Relaxed structures from a DFT study of an adlayer of CuCp on Al-terminated θ-CuAl2(001)

They can include metastable forms and reference structures, such as a clean host or a free molecule. Learned potentials proposed many of the starting structures, and made any amorphous part.

A slab (Al80C5Cu31H5), relaxed in rev-vdW-DF2 with the first 60 atoms held:
121
Lattice="13.5152 0 0 0 13.5152 0 0 0 27.5" pbc="T T F"
Al 2.275 0.068 6
Al 5.474 0.428 6
Al 13.447 2.275 6
Al 3.131 2.635 6
Al 7.681 2.771 6
Al 10.88 3.131 6
Al 5.338 4.978 6
Al 8.537 5.338 6
Al 13.087 5.474 6
Al 2.771 5.834 6
Al 10.744 7.681 6
Al 0.428 8.041 6
Al 4.978 8.177 6
Al 8.177 8.537 6
Al 2.635 10.384 6
Al 5.834 10.744 6
Al 10.384 10.88 6
Al 0.068 11.24 6
Al 8.041 13.087 6
Al 11.24 13.447 6
Cu 0 0 7.218
Cu 9.461 1.352 7.218
Cu 5.406 2.703 7.218
Cu 1.352 4.055 7.218
Cu 10.812 5.406 7.218
Cu 6.758 6.758 7.218
Cu 2.703 8.109 7.218
Cu 12.164 9.461 7.218
Cu 8.109 10.812 7.218
Cu 4.055 12.164 7.218
Al 3.987 0.924 8.435
Al 7.186 1.284 8.435
Al 11.736 1.419 8.435
Al 1.419 1.779 8.435
Al 9.393 3.627 8.435
Al 12.591 3.987 8.435
Al 3.627 4.122 8.435
Al 6.826 4.482 8.435
Al 1.284 6.33 8.435
Al 4.482 6.69 8.435
Al 9.033 6.826 8.435
Al 12.232 7.186 8.435
Al 6.69 9.033 8.435
Al 9.889 9.393 8.435
Al 0.924 9.529 8.435
Al 4.122 9.889 8.435
Al 12.096 11.736 8.435
Al 1.779 12.096 8.435
Al 6.33 12.232 8.435
Al 9.529 12.591 8.435
Cu 0 0 9.653
Cu 9.461 1.352 9.653
Cu 5.406 2.703 9.653
Cu 1.352 4.055 9.653
Cu 10.812 5.406 9.653
Cu 6.758 6.758 9.653
Cu 2.703 8.109 9.653
Cu 12.164 9.461 9.653
Cu 8.109 10.812 9.653
Cu 4.055 12.164 9.653
Al 2.269 0.071 10.819
Al 5.485 0.399 10.797
Al 13.403 2.284 10.814
Al 3.112 2.597 10.789
Al 10.861 3.137 10.806
Al 5.321 4.976 10.784
Al 13.101 5.508 10.8
Al 2.788 5.831 10.825
Al 10.716 7.681 10.804
Al 0.429 8.035 10.814
Al 4.993 8.179 10.827
Al 8.196 8.526 10.815
Al 2.613 10.383 10.827
Al 5.838 10.712 10.8
Al 10.386 10.878 10.833
Al 0.074 11.239 10.818
Al 8.023 13.086 10.809
Al 11.223 13.427 10.809
Al 7.691 2.829 10.886
Al 8.57 5.323 10.948
Cu 13.501 0.014 12.13
Cu 9.42 1.376 12.138
Cu 5.388 2.653 12.093
Cu 1.336 4.055 12.124
Cu 10.842 5.425 12.088
Cu 6.807 6.724 12.075
Cu 2.719 8.113 12.14
Cu 12.157 9.474 12.117
Cu 8.13 10.808 12.112
Cu 4.034 12.138 12.116
Al 7.116 1.112 13.037
Al 3.955 0.895 13.095
Al 11.722 1.452 13.084
Al 1.479 1.763 13.081
Al 12.578 3.955 13.072
Al 3.61 4.107 13.059
Al 1.229 6.353 13.099
Al 4.418 6.634 13.136
Al 12.262 7.204 13.081
Al 9.851 9.252 13.055
Al 0.919 9.557 13.101
Al 4.258 9.849 13.056
Al 12.041 11.759 13.093
Al 1.742 12.043 13.09
Al 6.299 12.147 13.13
Al 9.564 12.592 13.091
Al 6.532 4.487 13.201
Al 6.8 9.06 13.222
Al 9.664 3.573 13.278
Al 9.107 6.739 13.381
Cu 6.57 6.896 14.427
C 8.822 4.256 15.01
C 7.277 4.177 15.097
C 9.089 5.763 15.232
H 6.872 3.207 15.424
H 10.076 6.005 15.656
H 9.261 3.672 15.849
C 6.88 5.34 15.941
C 7.928 6.248 16.023
H 5.947 5.396 16.506
H 7.947 7.128 16.67

A slab (Al80C5Cu31H5), relaxed in rev-vdW-DF2 with the first 60 atoms held:
121
Lattice="13.5152 0 0 0 13.5152 0 0 0 27.5" pbc="T T F"
Al 2.275 0.068 6
Al 5.474 0.428 6
Al 13.447 2.275 6
Al 3.131 2.635 6
Al 7.681 2.771 6
Al 10.88 3.131 6
Al 5.338 4.978 6
Al 8.537 5.338 6
Al 13.087 5.474 6
Al 2.771 5.834 6
Al 10.744 7.681 6
Al 0.428 8.041 6
Al 4.978 8.177 6
Al 8.177 8.537 6
Al 2.635 10.384 6
Al 5.834 10.744 6
Al 10.384 10.88 6
Al 0.068 11.24 6
Al 8.041 13.087 6
Al 11.24 13.447 6
Cu 0 0 7.218
Cu 9.461 1.352 7.218
Cu 5.406 2.703 7.218
Cu 1.352 4.055 7.218
Cu 10.812 5.406 7.218
Cu 6.758 6.758 7.218
Cu 2.703 8.109 7.218
Cu 12.164 9.461 7.218
Cu 8.109 10.812 7.218
Cu 4.055 12.164 7.218
Al 3.987 0.924 8.435
Al 7.186 1.284 8.435
Al 11.736 1.419 8.435
Al 1.419 1.779 8.435
Al 9.393 3.627 8.435
Al 12.591 3.987 8.435
Al 3.627 4.122 8.435
Al 6.826 4.482 8.435
Al 1.284 6.33 8.435
Al 4.482 6.69 8.435
Al 9.033 6.826 8.435
Al 12.232 7.186 8.435
Al 6.69 9.033 8.435
Al 9.889 9.393 8.435
Al 0.924 9.529 8.435
Al 4.122 9.889 8.435
Al 12.096 11.736 8.435
Al 1.779 12.096 8.435
Al 6.33 12.232 8.435
Al 9.529 12.591 8.435
Cu 0 0 9.653
Cu 9.461 1.352 9.653
Cu 5.406 2.703 9.653
Cu 1.352 4.055 9.653
Cu 10.812 5.406 9.653
Cu 6.758 6.758 9.653
Cu 2.703 8.109 9.653
Cu 12.164 9.461 9.653
Cu 8.109 10.812 9.653
Cu 4.055 12.164 9.653
Al 2.288 0.09 10.809
Al 5.492 0.428 10.808
Al 13.408 2.289 10.843
Al 3.139 2.623 10.815
Al 7.705 2.79 10.794
Al 10.869 3.134 10.847
Al 8.546 5.314 10.794
Al 13.101 5.51 10.781
Al 2.799 5.822 10.806
Al 10.722 7.693 10.808
Al 0.426 8.034 10.817
Al 4.988 8.182 10.815
Al 8.187 8.525 10.815
Al 2.616 10.391 10.814
Al 5.829 10.721 10.814
Al 10.385 10.884 10.821
Al 0.083 11.236 10.816
Al 8.016 13.092 10.805
Al 11.225 13.411 10.781
Al 5.343 4.977 10.851
Cu 0.006 0.014 12.126
Cu 9.444 1.343 12.087
Cu 5.442 2.729 12.137
Cu 1.352 4.04 12.123
Cu 10.81 5.425 12.088
Cu 6.767 6.72 12.141
Cu 2.703 8.11 12.123
Cu 12.158 9.46 12.133
Cu 8.103 10.812 12.13
Cu 4.055 12.159 12.122
Al 7.117 4.391 13.049
Al 4.014 0.929 13.108
Al 7.193 1.26 13.095
Al 11.7 1.362 13.081
Al 1.53 1.748 13.068
Al 12.606 4.05 13.084
Al 3.64 4.161 13.098
Al 1.26 6.33 13.089
Al 4.466 6.645 13.094
Al 9.048 6.838 13.098
Al 12.282 7.168 13.072
Al 6.658 9.018 13.092
Al 9.862 9.332 13.09
Al 0.935 9.578 13.091
Al 4.18 9.867 13.076
Al 12.054 11.755 13.087
Al 1.771 12.06 13.087
Al 6.34 12.293 13.079
Al 9.564 12.587 13.077
Al 9.659 3.538 13.333
Cu 11.568 2.899 14.916
H 12.434 0.684 16.718
C 12.075 1.71 16.736
H 0.458 2.907 16.705
C 12.886 2.882 16.732
H 9.844 1.458 16.796
C 10.709 2.118 16.773
C 10.675 3.547 16.79
C 12.025 4.018 16.763
H 9.783 4.165 16.845
H 12.338 5.059 16.777

A slab (Al80C5Cu31H5), relaxed in rev-vdW-DF2 with the first 60 atoms held:
121
Lattice="13.5152 0 0 0 13.5152 0 0 0 27.5" pbc="T T F"
Al 2.275 0.068 6
Al 5.474 0.428 6
Al 13.447 2.275 6
Al 3.131 2.635 6
Al 7.681 2.771 6
Al 10.88 3.131 6
Al 5.338 4.978 6
Al 8.537 5.338 6
Al 13.087 5.474 6
Al 2.771 5.834 6
Al 10.744 7.681 6
Al 0.428 8.041 6
Al 4.978 8.177 6
Al 8.177 8.537 6
Al 2.635 10.384 6
Al 5.834 10.744 6
Al 10.384 10.88 6
Al 0.068 11.24 6
Al 8.041 13.087 6
Al 11.24 13.447 6
Cu 0 0 7.218
Cu 9.461 1.352 7.218
Cu 5.406 2.703 7.218
Cu 1.352 4.055 7.218
Cu 10.812 5.406 7.218
Cu 6.758 6.758 7.218
Cu 2.703 8.109 7.218
Cu 12.164 9.461 7.218
Cu 8.109 10.812 7.218
Cu 4.055 12.164 7.218
Al 3.987 0.924 8.435
Al 7.186 1.284 8.435
Al 11.736 1.419 8.435
Al 1.419 1.779 8.435
Al 9.393 3.627 8.435
Al 12.591 3.987 8.435
Al 3.627 4.122 8.435
Al 6.826 4.482 8.435
Al 1.284 6.33 8.435
Al 4.482 6.69 8.435
Al 9.033 6.826 8.435
Al 12.232 7.186 8.435
Al 6.69 9.033 8.435
Al 9.889 9.393 8.435
Al 0.924 9.529 8.435
Al 4.122 9.889 8.435
Al 12.096 11.736 8.435
Al 1.779 12.096 8.435
Al 6.33 12.232 8.435
Al 9.529 12.591 8.435
Cu 0 0 9.653
Cu 9.461 1.352 9.653
Cu 5.406 2.703 9.653
Cu 1.352 4.055 9.653
Cu 10.812 5.406 9.653
Cu 6.758 6.758 9.653
Cu 2.703 8.109 9.653
Cu 12.164 9.461 9.653
Cu 8.109 10.812 9.653
Cu 4.055 12.164 9.653
Al 2.28 0.083 10.813
Al 5.489 0.423 10.813
Al 13.436 2.273 10.8
Al 3.119 2.617 10.81
Al 7.679 2.783 10.8
Al 10.903 3.109 10.813
Al 5.322 4.982 10.812
Al 8.515 5.315 10.814
Al 13.109 5.497 10.814
Al 2.787 5.83 10.812
Al 10.721 7.703 10.814
Al 0.43 8.029 10.799
Al 4.989 8.196 10.809
Al 8.19 8.539 10.799
Al 2.62 10.389 10.813
Al 5.83 10.729 10.813
Al 10.387 10.894 10.814
Al 0.086 11.228 10.809
Al 8.023 13.098 10.809
Al 11.236 13.43 10.811
Cu 9.465 1.359 12.13
Cu 5.395 2.698 12.119
Cu 1.344 4.06 12.131
Cu 10.813 5.405 12.056
Cu 6.765 6.753 12.13
Cu 2.714 8.114 12.118
Cu 12.158 9.453 12.131
Cu 8.105 10.823 12.119
Cu 4.054 12.164 12.126
Cu 0.006 13.503 12.118
Al 3.924 0.938 13.079
Al 7.177 1.264 13.092
Al 11.763 1.444 13.078
Al 1.437 1.772 13.093
Al 9.334 3.63 13.103
Al 12.587 3.924 13.101
Al 3.634 4.166 13.081
Al 6.854 4.455 13.079
Al 1.253 6.36 13.077
Al 4.475 6.647 13.081
Al 9.036 6.879 13.104
Al 12.289 7.182 13.102
Al 6.671 9.041 13.091
Al 9.858 9.358 13.078
Al 0.93 9.545 13.093
Al 4.184 9.875 13.079
Al 12.053 11.743 13.081
Al 1.765 12.032 13.079
Al 6.344 12.293 13.079
Al 9.572 12.584 13.08
Cu 10.814 5.386 14.45
C 9.796 6.097 16.311
C 11.128 6.613 16.305
H 8.882 6.687 16.323
H 11.405 7.665 16.299
H 11.649 3.298 16.433
H 9.033 3.987 16.403
C 11.255 4.31 16.391
C 9.877 4.673 16.363
C 12.028 5.508 16.356
H 13.113 5.57 16.368

A slab (Al80C10Cu32H10), relaxed in rev-vdW-DF2 with the first 60 atoms held:
132
Lattice="13.5152 0 0 0 13.5152 0 0 0 27.5" pbc="T T F"
Al 2.275 0.068 6
Al 5.474 0.428 6
Al 13.447 2.275 6
Al 3.131 2.635 6
Al 7.681 2.771 6
Al 10.88 3.131 6
Al 5.338 4.978 6
Al 8.537 5.338 6
Al 13.087 5.474 6
Al 2.771 5.834 6
Al 10.744 7.681 6
Al 0.428 8.041 6
Al 4.978 8.177 6
Al 8.177 8.537 6
Al 2.635 10.384 6
Al 5.834 10.744 6
Al 10.384 10.88 6
Al 0.068 11.24 6
Al 8.041 13.087 6
Al 11.24 13.447 6
Cu 0 0 7.218
Cu 9.461 1.352 7.218
Cu 5.406 2.703 7.218
Cu 1.352 4.055 7.218
Cu 10.812 5.406 7.218
Cu 6.758 6.758 7.218
Cu 2.703 8.109 7.218
Cu 12.164 9.461 7.218
Cu 8.109 10.812 7.218
Cu 4.055 12.164 7.218
Al 3.987 0.924 8.435
Al 7.186 1.284 8.435
Al 11.736 1.419 8.435
Al 1.419 1.779 8.435
Al 9.393 3.627 8.435
Al 12.591 3.987 8.435
Al 3.627 4.122 8.435
Al 6.826 4.482 8.435
Al 1.284 6.33 8.435
Al 4.482 6.69 8.435
Al 9.033 6.826 8.435
Al 12.232 7.186 8.435
Al 6.69 9.033 8.435
Al 9.889 9.393 8.435
Al 0.924 9.529 8.435
Al 4.122 9.889 8.435
Al 12.096 11.736 8.435
Al 1.779 12.096 8.435
Al 6.33 12.232 8.435
Al 9.529 12.591 8.435
Cu 0 0 9.653
Cu 9.461 1.352 9.653
Cu 5.406 2.703 9.653
Cu 1.352 4.055 9.653
Cu 10.812 5.406 9.653
Cu 6.758 6.758 9.653
Cu 2.703 8.109 9.653
Cu 12.164 9.461 9.653
Cu 8.109 10.812 9.653
Cu 4.055 12.164 9.653
Al 2.271 0.086 10.817
Al 13.432 2.281 10.837
Al 3.116 2.63 10.776
Al 7.696 2.776 10.776
Al 10.895 3.125 10.837
Al 8.541 5.32 10.817
Al 13.092 5.497 10.827
Al 10.76 7.676 10.838
Al 0.432 8.025 10.816
Al 4.974 8.188 10.805
Al 8.214 8.513 10.802
Al 2.598 10.408 10.802
Al 5.838 10.734 10.805
Al 10.38 10.896 10.816
Al 0.052 11.246 10.838
Al 11.235 13.424 10.827
Al 5.554 0.398 10.851
Al 5.258 5.008 10.851
Al 2.77 5.879 10.956
Al 8.043 13.042 10.956
Cu 9.444 1.288 12.08
Cu 5.406 2.703 12.074
Cu 1.368 4.118 12.079
Cu 10.816 5.416 12.125
Cu 6.731 6.746 12.131
Cu 2.696 8.155 12.093
Cu 12.164 9.461 12.109
Cu 8.116 10.766 12.093
Cu 4.081 12.175 12.131
Cu 13.511 13.505 12.125
Al 3.877 0.939 13.001
Al 6.935 4.468 13.001
Al 9.041 6.87 13.11
Al 12.362 7.159 13.075
Al 6.663 9.031 13.078
Al 9.896 9.345 13.092
Al 0.917 9.576 13.092
Al 4.149 9.89 13.078
Al 11.965 11.762 13.075
Al 1.771 12.052 13.11
Al 11.795 1.398 13.188
Al 7.251 1.637 13.243
Al 1.361 1.739 13.183
Al 9.451 3.667 13.183
Al 3.561 3.77 13.242
Al 12.532 4.008 13.188
Al 4.525 6.916 13.253
Al 6.287 12.006 13.252
Al 1.36 6.428 13.383
Al 9.452 12.494 13.383
Cu 9.666 1.508 14.444
Cu 1.146 3.898 14.444
C 3.852 6.091 15
C 6.96 12.829 14.999
C 6.919 0.861 15.116
C 3.892 4.545 15.116
C 2.353 6.404 15.221
C 8.459 12.517 15.221
H 5.961 1.28 15.461
H 4.85 4.125 15.461
H 2.143 7.401 15.639
H 8.669 11.521 15.639
H 4.451 6.53 15.828
H 6.36 12.391 15.827
C 8.977 0.141 16.023
C 8.098 1.213 15.961
C 2.713 4.193 15.961
C 1.834 5.265 16.023
H 8.186 2.138 16.534
H 2.624 3.268 16.534
H 9.863 0.092 16.661
H 0.948 5.314 16.66

A slab (Al80C10Cu32H10), relaxed in rev-vdW-DF2 with the first 60 atoms held:
132
Lattice="13.5152 0 0 0 13.5152 0 0 0 27.5" pbc="T T F"
Al 2.275 0.068 6
Al 5.474 0.428 6
Al 13.447 2.275 6
Al 3.131 2.635 6
Al 7.681 2.771 6
Al 10.88 3.131 6
Al 5.338 4.978 6
Al 8.537 5.338 6
Al 13.087 5.474 6
Al 2.771 5.834 6
Al 10.744 7.681 6
Al 0.428 8.041 6
Al 4.978 8.177 6
Al 8.177 8.537 6
Al 2.635 10.384 6
Al 5.834 10.744 6
Al 10.384 10.88 6
Al 0.068 11.24 6
Al 8.041 13.087 6
Al 11.24 13.447 6
Cu 0 0 7.218
Cu 9.461 1.352 7.218
Cu 5.406 2.703 7.218
Cu 1.352 4.055 7.218
Cu 10.812 5.406 7.218
Cu 6.758 6.758 7.218
Cu 2.703 8.109 7.218
Cu 12.164 9.461 7.218
Cu 8.109 10.812 7.218
Cu 4.055 12.164 7.218
Al 3.987 0.924 8.435
Al 7.186 1.284 8.435
Al 11.736 1.419 8.435
Al 1.419 1.779 8.435
Al 9.393 3.627 8.435
Al 12.591 3.987 8.435
Al 3.627 4.122 8.435
Al 6.826 4.482 8.435
Al 1.284 6.33 8.435
Al 4.482 6.69 8.435
Al 9.033 6.826 8.435
Al 12.232 7.186 8.435
Al 6.69 9.033 8.435
Al 9.889 9.393 8.435
Al 0.924 9.529 8.435
Al 4.122 9.889 8.435
Al 12.096 11.736 8.435
Al 1.779 12.096 8.435
Al 6.33 12.232 8.435
Al 9.529 12.591 8.435
Cu 0 0 9.653
Cu 9.461 1.352 9.653
Cu 5.406 2.703 9.653
Cu 1.352 4.055 9.653
Cu 10.812 5.406 9.653
Cu 6.758 6.758 9.653
Cu 2.703 8.109 9.653
Cu 12.164 9.461 9.653
Cu 8.109 10.812 9.653
Cu 4.055 12.164 9.653
Al 2.299 0.096 10.792
Al 13.459 2.271 10.843
Al 3.137 2.615 10.814
Al 7.675 2.757 10.801
Al 10.909 3.112 10.806
Al 5.311 4.998 10.8
Al 8.528 5.305 10.815
Al 13.083 5.464 10.825
Al 2.782 5.825 10.811
Al 10.729 7.68 10.813
Al 0.416 7.993 10.792
Al 4.973 8.206 10.809
Al 8.198 8.525 10.818
Al 5.823 10.741 10.793
Al 10.396 10.885 10.799
Al 0.12 11.233 10.819
Al 11.236 13.425 10.808
Al 5.487 0.466 10.949
Al 2.663 10.395 10.861
Al 7.976 13.099 10.873
Cu 0.005 0.006 12.121
Cu 9.436 1.319 12.129
Cu 5.394 2.741 12.088
Cu 1.345 4.042 12.125
Cu 10.799 5.392 12.127
Cu 6.759 6.768 12.132
Cu 2.696 8.087 12.1
Cu 12.18 9.449 12.112
Cu 8.113 10.783 12.108
Cu 4.095 12.225 12.087
Al 6.524 9.061 13.03
Al 0.937 9.556 13.018
Al 9.637 12.532 13.04
Al 11.733 1.446 13.093
Al 1.584 1.732 13.056
Al 9.365 3.627 13.076
Al 12.568 3.922 13.1
Al 3.625 4.176 13.085
Al 6.854 4.496 13.073
Al 1.238 6.32 13.09
Al 4.468 6.668 13.116
Al 9.058 6.898 13.089
Al 12.266 7.156 13.085
Al 9.908 9.378 13.112
Al 12.099 11.726 13.089
Al 6.301 11.983 13.222
Al 1.794 12.248 13.178
Al 7.278 1.648 13.311
Al 3.94 9.835 13.32
Al 4.107 1.003 13.418
Cu 3.895 11.995 14.494
C 6.62 0.8 15.029
Cu 1.862 10.601 14.996
C 6.706 12.769 15.078
C 5.107 1.056 15.245
H 7.679 12.367 15.403
H 4.862 2.036 15.681
H 7.198 1.222 15.881
H 0.058 8.424 15.949
C 5.549 12.357 15.93
C 4.638 13.397 16.03
C 0.645 9.267 16.306
H 12.669 10.948 16.32
C 0.164 10.596 16.521
H 5.503 11.41 16.471
H 2.657 8.346 16.687
C 2.014 9.222 16.708
H 3.757 13.404 16.676
C 1.233 11.373 17.036
C 2.38 10.526 17.153
H 1.187 12.427 17.298
H 3.348 10.814 17.554

A slab (Al80C10Cu32H10), relaxed in rev-vdW-DF2 with the first 60 atoms held:
132
Lattice="13.5152 0 0 0 13.5152 0 0 0 27.5" pbc="T T F"
Al 2.275 0.068 6
Al 5.474 0.428 6
Al 13.447 2.275 6
Al 3.131 2.635 6
Al 7.681 2.771 6
Al 10.88 3.131 6
Al 5.338 4.978 6
Al 8.537 5.338 6
Al 13.087 5.474 6
Al 2.771 5.834 6
Al 10.744 7.681 6
Al 0.428 8.041 6
Al 4.978 8.177 6
Al 8.177 8.537 6
Al 2.635 10.384 6
Al 5.834 10.744 6
Al 10.384 10.88 6
Al 0.068 11.24 6
Al 8.041 13.087 6
Al 11.24 13.447 6
Cu 0 0 7.218
Cu 9.461 1.352 7.218
Cu 5.406 2.703 7.218
Cu 1.352 4.055 7.218
Cu 10.812 5.406 7.218
Cu 6.758 6.758 7.218
Cu 2.703 8.109 7.218
Cu 12.164 9.461 7.218
Cu 8.109 10.812 7.218
Cu 4.055 12.164 7.218
Al 3.987 0.924 8.435
Al 7.186 1.284 8.435
Al 11.736 1.419 8.435
Al 1.419 1.779 8.435
Al 9.393 3.627 8.435
Al 12.591 3.987 8.435
Al 3.627 4.122 8.435
Al 6.826 4.482 8.435
Al 1.284 6.33 8.435
Al 4.482 6.69 8.435
Al 9.033 6.826 8.435
Al 12.232 7.186 8.435
Al 6.69 9.033 8.435
Al 9.889 9.393 8.435
Al 0.924 9.529 8.435
Al 4.122 9.889 8.435
Al 12.096 11.736 8.435
Al 1.779 12.096 8.435
Al 6.33 12.232 8.435
Al 9.529 12.591 8.435
Cu 0 0 9.653
Cu 9.461 1.352 9.653
Cu 5.406 2.703 9.653
Cu 1.352 4.055 9.653
Cu 10.812 5.406 9.653
Cu 6.758 6.758 9.653
Cu 2.703 8.109 9.653
Cu 12.164 9.461 9.653
Cu 8.109 10.812 9.653
Cu 4.055 12.164 9.653
Al 2.275 0.069 10.826
Al 13.424 2.278 10.836
Al 3.112 2.587 10.773
Al 10.869 3.128 10.806
Al 5.316 4.972 10.786
Al 13.092 5.493 10.808
Al 2.783 5.83 10.83
Al 10.73 7.667 10.806
Al 0.431 8.026 10.826
Al 4.991 8.174 10.835
Al 8.213 8.509 10.793
Al 2.635 10.384 10.843
Al 5.843 10.709 10.784
Al 10.41 10.868 10.825
Al 0.094 11.246 10.812
Al 11.233 13.424 10.808
Al 5.47 0.422 10.905
Al 7.685 2.804 10.887
Al 8.566 5.301 10.941
Al 7.99 13.087 10.864
Cu 13.507 0.028 12.118
Cu 9.418 1.342 12.143
Cu 5.366 2.662 12.071
Cu 1.319 4.045 12.116
Cu 10.826 5.407 12.092
Cu 6.804 6.685 12.078
Cu 2.704 8.104 12.149
Cu 12.183 9.455 12.113
Cu 8.174 10.784 12.09
Cu 4.095 12.17 12.082
Al 9.683 12.535 13.049
Al 7.139 1.193 13.088
Al 11.719 1.446 13.094
Al 1.554 1.741 13.057
Al 12.563 3.945 13.084
Al 3.57 4.058 13.073
Al 1.221 6.33 13.113
Al 12.255 7.18 13.092
Al 9.889 9.231 13.058
Al 0.955 9.636 13.074
Al 4.256 9.731 13.123
Al 12.157 11.72 13.135
Al 6.477 4.461 13.235
Al 4.388 6.598 13.156
Al 6.909 8.962 13.209
Al 1.728 12.18 13.211
Al 9.632 3.548 13.267
Al 6.277 11.694 13.299
Al 4.041 0.921 13.37
Al 9.097 6.722 13.394
Cu 6.535 6.856 14.439
Cu 3.861 11.869 14.43
C 6.525 0.518 14.936
C 8.798 4.23 15.006
C 7.252 4.163 15.12
C 5.039 0.866 15.198
C 9.085 5.736 15.23
C 6.567 12.499 15.155
H 6.854 3.203 15.476
H 7.525 12.101 15.524
H 4.862 1.87 15.616
H 7.179 1.011 15.688
H 10.075 5.959 15.657
H 9.243 3.636 15.836
C 6.876 5.334 15.965
C 7.933 6.233 16.029
C 5.379 12.183 15.993
C 4.508 13.264 16.019
H 5.952 5.399 16.543
H 5.274 11.273 16.587
H 3.615 13.333 16.643
H 7.965 7.116 16.669

A slab (Al80C10Cu32H10), relaxed in rev-vdW-DF2 with the first 60 atoms held:
132
Lattice="13.5152 0 0 0 13.5152 0 0 0 27.5" pbc="T T F"
Al 2.275 0.068 6
Al 5.474 0.428 6
Al 13.447 2.275 6
Al 3.131 2.635 6
Al 7.681 2.771 6
Al 10.88 3.131 6
Al 5.338 4.978 6
Al 8.537 5.338 6
Al 13.087 5.474 6
Al 2.771 5.834 6
Al 10.744 7.681 6
Al 0.428 8.041 6
Al 4.978 8.177 6
Al 8.177 8.537 6
Al 2.635 10.384 6
Al 5.834 10.744 6
Al 10.384 10.88 6
Al 0.068 11.24 6
Al 8.041 13.087 6
Al 11.24 13.447 6
Cu 0 0 7.218
Cu 9.461 1.352 7.218
Cu 5.406 2.703 7.218
Cu 1.352 4.055 7.218
Cu 10.812 5.406 7.218
Cu 6.758 6.758 7.218
Cu 2.703 8.109 7.218
Cu 12.164 9.461 7.218
Cu 8.109 10.812 7.218
Cu 4.055 12.164 7.218
Al 3.987 0.924 8.435
Al 7.186 1.284 8.435
Al 11.736 1.419 8.435
Al 1.419 1.779 8.435
Al 9.393 3.627 8.435
Al 12.591 3.987 8.435
Al 3.627 4.122 8.435
Al 6.826 4.482 8.435
Al 1.284 6.33 8.435
Al 4.482 6.69 8.435
Al 9.033 6.826 8.435
Al 12.232 7.186 8.435
Al 6.69 9.033 8.435
Al 9.889 9.393 8.435
Al 0.924 9.529 8.435
Al 4.122 9.889 8.435
Al 12.096 11.736 8.435
Al 1.779 12.096 8.435
Al 6.33 12.232 8.435
Al 9.529 12.591 8.435
Cu 0 0 9.653
Cu 9.461 1.352 9.653
Cu 5.406 2.703 9.653
Cu 1.352 4.055 9.653
Cu 10.812 5.406 9.653
Cu 6.758 6.758 9.653
Cu 2.703 8.109 9.653
Cu 12.164 9.461 9.653
Cu 8.109 10.812 9.653
Cu 4.055 12.164 9.653
Al 2.3 0.107 10.783
Al 5.496 0.444 10.844
Al 13.476 2.291 10.839
Al 3.151 2.621 10.789
Al 7.704 2.798 10.8
Al 10.924 3.128 10.801
Al 5.336 4.97 10.828
Al 8.542 5.344 10.836
Al 13.083 5.495 10.802
Al 2.796 5.824 10.829
Al 10.729 7.691 10.817
Al 0.41 8.031 10.827
Al 4.967 8.184 10.827
Al 8.21 8.536 10.8
Al 2.624 10.374 10.833
Al 5.827 10.716 10.808
Al 0.095 11.254 10.794
Al 8.047 13.081 10.796
Al 11.247 13.39 10.887
Al 10.351 10.905 10.952
Cu 0.057 0.056 12.113
Cu 9.523 1.328 12.125
Cu 5.429 2.676 12.142
Cu 1.38 4.052 12.122
Cu 10.796 5.415 12.113
Cu 6.764 6.738 12.117
Cu 2.678 8.089 12.141
Cu 12.114 9.502 12.073
Cu 8.075 10.797 12.096
Cu 4.081 12.204 12.054
Al 7.236 1.243 13.048
Al 11.821 1.589 13.043
Al 1.699 1.733 13.033
Al 9.377 3.622 13.089
Al 3.66 4.135 13.1
Al 12.622 4.069 13.134
Al 6.895 4.454 13.097
Al 1.144 6.346 13.056
Al 4.481 6.634 13.106
Al 9.072 6.977 13.056
Al 6.67 9.004 13.076
Al 0.992 9.593 13.13
Al 1.828 12.148 13.144
Al 6.361 12.246 13.124
Al 12.124 7.165 13.221
Al 4.143 9.796 13.177
Al 12.397 11.742 13.204
Al 9.234 12.665 13.292
Al 9.819 9.488 13.388
Al 4.217 0.953 13.519
Cu 12.364 9.331 14.427
Cu 4.11 11.986 14.396
C 10.092 11.98 15.015
C 11.639 12.057 15.093
C 9.827 10.47 15.233
H 12.044 13.027 15.421
H 8.842 10.226 15.66
C 4.504 1.009 15.791
H 3.995 1.972 15.879
C 12.04 10.893 15.935
H 9.665 12.56 15.864
H 6.662 1.592 15.996
C 10.992 9.985 16.019
C 5.898 0.818 16.083
C 3.842 13.262 16.105
H 2.772 13.155 16.284
C 6.113 13.01 16.443
H 12.974 10.836 16.498
C 4.851 12.328 16.464
H 10.976 9.103 16.663
H 7.077 12.55 16.658
H 4.677 11.33 16.867
